Relaxed structures from a DFT study of the (11-21)[1-100] symmetric tilt grain boundary in hcp Ru

They can include metastable forms and reference structures, such as a clean host or a free molecule. Learned potentials proposed many of the starting structures, and made any amorphous part.

One form of the boundary (Ru40), relaxed in r2SCAN:
{"group": "C222_1", "cell": {"a": 4.684, "b": 8.943, "c": 25.881}, "sites": [["Ru", "4a", 0.0387, 0, 0.5], ["Ru", "4b", 0, 0.2815, 0.25], ["Ru", "8c", 0.0334, 0.3607, 0.3507], ["Ru", "8c", 0.0338, 0.1844, 0.6983], ["Ru", "8c", 0.0396, 0.4546, 0.4505], ["Ru", "8c", 0.0401, 0.0916, 0.5999], ["Ru", "8c", 0.2065, 0.1814, 0.4254], ["Ru", "8c", 0.2069, 0.2725, 0.5246], ["Ru", "8c", 0.2074, 0.3658, 0.6245], ["Ru", "8c", 0.2153, 0.0902, 0.3251], ["Ru", "8c", 0.2206, 0.4579, 0.7221]]}

The boundary's supercell (Ru160), relaxed in r2SCAN:
160
Lattice="9.3673 0 0 -4.6836 8.9433 0 0 0 25.8807" pbc="T T T"
Ru 3.309 2.436 0.281
Ru 7.992 2.436 0.281
Ru 0.967 6.908 0.281
Ru 5.65 6.908 0.281
Ru 0.183 0.405 0.926
Ru 4.867 0.405 0.926
Ru -2.159 4.877 0.926
Ru 2.525 4.877 0.926
Ru 0.965 2.849 1.577
Ru 5.649 2.849 1.577
Ru -1.377 7.32 1.577
Ru 3.307 7.32 1.577
Ru 2.528 0.817 2.23
Ru 7.212 0.817 2.23
Ru 0.187 5.289 2.23
Ru 4.87 5.289 2.23
Ru -1.374 3.269 2.868
Ru 3.309 3.269 2.868
Ru -3.716 7.741 2.868
Ru 0.967 7.741 2.868
Ru 0.155 1.243 3.509
Ru 4.839 1.243 3.509
Ru -2.187 5.715 3.509
Ru 2.497 5.715 3.509
Ru 1.008 3.661 4.173
Ru 5.692 3.661 4.173
Ru -1.333 8.133 4.173
Ru 3.35 8.133 4.173
Ru 2.499 1.644 4.777
Ru 7.183 1.644 4.777
Ru 0.157 6.116 4.777
Ru 4.841 6.116 4.777
Ru -1.315 4.091 5.388
Ru 3.368 4.091 5.388
Ru -3.657 8.563 5.388
Ru 1.026 8.563 5.388
Ru 0 1.951 6.116
Ru 4.684 1.951 6.116
Ru -2.342 6.423 6.116
Ru 2.342 6.423 6.116
Ru 1.315 4.091 6.843
Ru 5.999 4.091 6.843
Ru -1.026 8.563 6.843
Ru 3.657 8.563 6.843
Ru 2.185 1.644 7.454
Ru 6.868 1.644 7.454
Ru -0.157 6.116 7.454
Ru 4.527 6.116 7.454
Ru -1.008 3.661 8.059
Ru 3.675 3.661 8.059
Ru -3.35 8.133 8.059
Ru 1.333 8.133 8.059
Ru -0.155 1.243 8.723
Ru 4.529 1.243 8.723
Ru -2.497 5.715 8.723
Ru 2.187 5.715 8.723
Ru 1.374 3.269 9.363
Ru 6.058 3.269 9.363
Ru -0.967 7.741 9.363
Ru 3.716 7.741 9.363
Ru 2.155 0.817 10.001
Ru 6.839 0.817 10.001
Ru -0.187 5.289 10.001
Ru 4.497 5.289 10.001
Ru -0.965 2.849 10.655
Ru 3.719 2.849 10.655
Ru -3.307 7.32 10.655
Ru 1.377 7.32 10.655
Ru -0.183 0.405 11.305
Ru 4.501 0.405 11.305
Ru -2.525 4.877 11.305
Ru 2.159 4.877 11.305
Ru 1.375 2.436 11.951
Ru 6.059 2.436 11.951
Ru -0.967 6.908 11.951
Ru 3.717 6.908 11.951
Ru 2.162 0 12.586
Ru 6.846 0 12.586
Ru -0.18 4.472 12.586
Ru 4.504 4.472 12.586
Ru -0.967 2.035 13.221
Ru 3.717 2.035 13.221
Ru -3.309 6.507 13.221
Ru 1.375 6.507 13.221
Ru 2.159 4.066 13.866
Ru 6.842 4.066 13.866
Ru -0.183 8.538 13.866
Ru 4.501 8.538 13.866
Ru 1.377 1.623 14.517
Ru 6.061 1.623 14.517
Ru -0.965 6.095 14.517
Ru 3.719 6.095 14.517
Ru -0.187 3.654 15.17
Ru 4.497 3.654 15.17
Ru -2.528 8.126 15.17
Ru 2.155 8.126 15.17
Ru 3.716 1.203 15.808
Ru 8.4 1.203 15.808
Ru 1.374 5.674 15.808
Ru 6.058 5.674 15.808
Ru 2.187 3.228 16.449
Ru 6.87 3.228 16.449
Ru -0.155 7.7 16.449
Ru 4.529 7.7 16.449
Ru 1.333 0.811 17.113
Ru 6.017 0.811 17.113
Ru -1.008 5.282 17.113
Ru 3.675 5.282 17.113
Ru -0.157 2.828 17.717
Ru 4.527 2.828 17.717
Ru -2.499 7.299 17.717
Ru 2.185 7.299 17.717
Ru 3.657 0.381 18.329
Ru 8.341 0.381 18.329
Ru 1.315 4.852 18.329
Ru 5.999 4.852 18.329
Ru 2.342 2.521 19.056
Ru 7.025 2.521 19.056
Ru 0 6.992 19.056
Ru 4.684 6.992 19.056
Ru 1.026 0.381 19.783
Ru 5.71 0.381 19.783
Ru -1.315 4.852 19.783
Ru 3.368 4.852 19.783
Ru 0.157 2.828 20.395
Ru 4.841 2.828 20.395
Ru -2.185 7.299 20.395
Ru 2.499 7.299 20.395
Ru 3.35 0.811 20.999
Ru 8.034 0.811 20.999
Ru 1.008 5.282 20.999
Ru 5.692 5.282 20.999
Ru 2.497 3.228 21.663
Ru 7.18 3.228 21.663
Ru 0.155 7.7 21.663
Ru 4.839 7.7 21.663
Ru 0.967 1.203 22.304
Ru 5.651 1.203 22.304
Ru -1.374 5.674 22.304
Ru 3.309 5.674 22.304
Ru 0.187 3.654 22.942
Ru 4.87 3.654 22.942
Ru -2.155 8.126 22.942
Ru 2.528 8.126 22.942
Ru 3.307 1.623 23.595
Ru 7.99 1.623 23.595
Ru 0.965 6.095 23.595
Ru 5.649 6.095 23.595
Ru 2.525 4.066 24.246
Ru 7.209 4.066 24.246
Ru 0.183 8.538 24.246
Ru 4.867 8.538 24.246
Ru 0.967 2.035 24.891
Ru 5.65 2.035 24.891
Ru -1.375 6.507 24.891
Ru 3.309 6.507 24.891
Ru 2.521 0 25.526
Ru 7.205 0 25.526
Ru 0.18 4.472 25.526
Ru 4.863 4.472 25.526

The boundary's supercell (Ru160), relaxed in r2SCAN:
160
Lattice="9.3673 0 0 -4.6836 8.9433 0 0 0 25.8807" pbc="T T T"
Ru 3.313 2.385 0.282
Ru 7.996 2.385 0.282
Ru 0.971 6.857 0.282
Ru 5.655 6.857 0.282
Ru 0.186 0.353 0.924
Ru 4.87 0.353 0.924
Ru -2.156 4.825 0.924
Ru 2.528 4.825 0.924
Ru 0.969 2.796 1.574
Ru 5.652 2.796 1.574
Ru -1.373 7.268 1.574
Ru 3.31 7.268 1.574
Ru 2.531 0.765 2.228
Ru 7.214 0.765 2.228
Ru 0.189 5.236 2.228
Ru 4.872 5.236 2.228
Ru -1.375 3.212 2.871
Ru 3.309 3.212 2.871
Ru -3.716 7.683 2.871
Ru 0.967 7.683 2.871
Ru 0.167 1.193 3.507
Ru 4.85 1.193 3.507
Ru -2.175 5.665 3.507
Ru 2.508 5.665 3.507
Ru 1.012 3.614 4.166
Ru 5.696 3.614 4.166
Ru -1.329 8.085 4.166
Ru 3.354 8.085 4.166
Ru 2.498 1.584 4.798
Ru 7.181 1.584 4.798
Ru 0.156 6.056 4.798
Ru 4.839 6.056 4.798
Ru -1.331 4.041 5.383
Ru 3.352 4.042 5.383
Ru -3.673 8.513 5.383
Ru 1.01 8.513 5.383
Ru 0.048 1.944 6.085
Ru 4.731 1.944 6.085
Ru -2.295 6.415 6.085
Ru 2.389 6.415 6.085
Ru 1.29 4.131 6.83
Ru 5.973 4.131 6.83
Ru -1.052 8.603 6.83
Ru 3.632 8.603 6.83
Ru 2.179 1.701 7.474
Ru 6.862 1.701 7.474
Ru -0.163 6.173 7.474
Ru 4.521 6.173 7.474
Ru -1.008 3.71 8.057
Ru 3.675 3.71 8.057
Ru -3.35 8.182 8.057
Ru 1.333 8.182 8.057
Ru -0.151 1.289 8.719
Ru 4.533 1.289 8.719
Ru -2.493 5.76 8.719
Ru 2.191 5.76 8.719
Ru 1.365 3.325 9.366
Ru 6.049 3.325 9.366
Ru -0.976 7.796 9.366
Ru 3.707 7.796 9.366
Ru 2.151 0.869 10.001
Ru 6.835 0.869 10.001
Ru -0.191 5.341 10.001
Ru 4.493 5.341 10.001
Ru -0.968 2.899 10.652
Ru 3.716 2.899 10.652
Ru -3.31 7.371 10.652
Ru 1.374 7.371 10.652
Ru -0.187 0.457 11.303
Ru 4.497 0.457 11.304
Ru -2.529 4.929 11.303
Ru 2.155 4.929 11.304
Ru 1.372 2.487 11.951
Ru 6.055 2.487 11.951
Ru -0.97 6.959 11.951
Ru 3.713 6.959 11.951
Ru 2.159 0.05 12.589
Ru 6.842 0.05 12.589
Ru -0.183 4.522 12.589
Ru 4.501 4.522 12.589
Ru -0.971 2.086 13.222
Ru 3.713 2.086 13.222
Ru -3.313 6.558 13.222
Ru 1.371 6.558 13.222
Ru 2.156 4.118 13.865
Ru 6.839 4.118 13.865
Ru -0.186 8.59 13.865
Ru 4.498 8.59 13.865
Ru 1.373 1.676 14.515
Ru 6.057 1.676 14.515
Ru -0.969 6.147 14.515
Ru 3.715 6.147 14.515
Ru -0.189 3.707 15.168
Ru 4.495 3.707 15.168
Ru -2.53 8.179 15.168
Ru 2.153 8.179 15.168
Ru 3.716 1.26 15.811
Ru 8.4 1.26 15.811
Ru 1.375 5.732 15.811
Ru 6.058 5.732 15.811
Ru 2.175 3.278 16.447
Ru 6.859 3.278 16.447
Ru -0.167 7.75 16.447
Ru 4.517 7.75 16.447
Ru 1.329 0.858 17.107
Ru 6.013 0.858 17.107
Ru -1.012 5.33 17.107
Ru 3.671 5.33 17.107
Ru -0.156 2.888 17.738
Ru 4.528 2.888 17.738
Ru -2.498 7.359 17.738
Ru 2.186 7.359 17.738
Ru 3.673 0.43 18.324
Ru 8.357 0.43 18.324
Ru 1.331 4.902 18.324
Ru 6.015 4.902 18.324
Ru 2.295 2.528 19.026
Ru 6.978 2.528 19.026
Ru -0.047 6.999 19.026
Ru 4.636 7 19.026
Ru 1.052 0.34 19.771
Ru 5.736 0.34 19.771
Ru -1.289 4.812 19.771
Ru 3.394 4.812 19.771
Ru 0.163 2.77 20.414
Ru 4.847 2.77 20.414
Ru -2.179 7.242 20.414
Ru 2.505 7.242 20.414
Ru 3.35 0.761 20.997
Ru 8.034 0.761 20.997
Ru 1.009 5.233 20.997
Ru 5.692 5.233 20.997
Ru 2.493 3.183 21.659
Ru 7.176 3.183 21.659
Ru 0.151 7.655 21.659
Ru 4.835 7.655 21.659
Ru 0.976 1.147 22.306
Ru 5.66 1.147 22.306
Ru -1.365 5.618 22.306
Ru 3.318 5.619 22.306
Ru 0.191 3.602 22.941
Ru 4.875 3.602 22.941
Ru -2.151 8.074 22.941
Ru 2.533 8.074 22.941
Ru 3.31 1.572 23.592
Ru 7.994 1.572 23.592
Ru 0.968 6.044 23.592
Ru 5.652 6.044 23.592
Ru 2.529 4.015 24.244
Ru 7.212 4.015 24.244
Ru 0.187 8.486 24.244
Ru 4.87 8.486 24.244
Ru 0.97 1.984 24.891
Ru 5.654 1.984 24.891
Ru -1.372 6.456 24.891
Ru 3.312 6.456 24.891
Ru 0.183 4.422 25.529
Ru 4.867 4.422 25.529
Ru -2.159 8.893 25.529
Ru 2.525 8.893 25.529

The cleaved cell (Ru40, net moment 1.1 μB), relaxed in r2SCAN:
40
Lattice="4.6836 0 0 -2.3418 4.4716 0 0 0 38.8807" pbc="T T F"
Ru 1.378 4.051 7.015
Ru 2.155 1.638 7.567
Ru -0.954 3.684 8.122
Ru -0.181 1.217 8.739
Ru 1.349 3.257 9.437
Ru 2.139 0.815 10.064
Ru -0.978 2.837 10.718
Ru -0.198 0.402 11.356
Ru 1.361 2.43 12.016
Ru -0.194 4.464 12.647
Ru -0.981 2.027 13.282
Ru 2.146 4.058 13.93
Ru 1.362 1.615 14.583
Ru -0.198 3.649 15.232
Ru 3.701 1.196 15.87
Ru 2.178 3.225 16.512
Ru 1.324 0.808 17.174
Ru -0.171 2.824 17.775
Ru 3.639 0.375 18.397
Ru 2.342 2.521 19.124
Ru 1.017 0.392 19.841
Ru 0.151 2.844 20.45
Ru 3.34 0.829 21.064
Ru 2.492 3.247 21.727
Ru 0.964 1.22 22.364
Ru 0.178 3.67 23.003
Ru 3.3 1.637 23.656
Ru 2.519 4.078 24.303
Ru 0.96 2.05 24.949
Ru 2.516 0.017 25.592
Ru 3.302 2.453 26.231
Ru 0.177 0.421 26.867
Ru 0.958 2.866 27.524
Ru 2.522 0.829 28.164
Ru -1.388 3.278 28.817
Ru 0.165 1.248 29.443
Ru 0.976 3.679 30.142
Ru 2.546 1.674 30.758
Ru -1.372 4.102 31.312
Ru 0.194 2.045 31.865
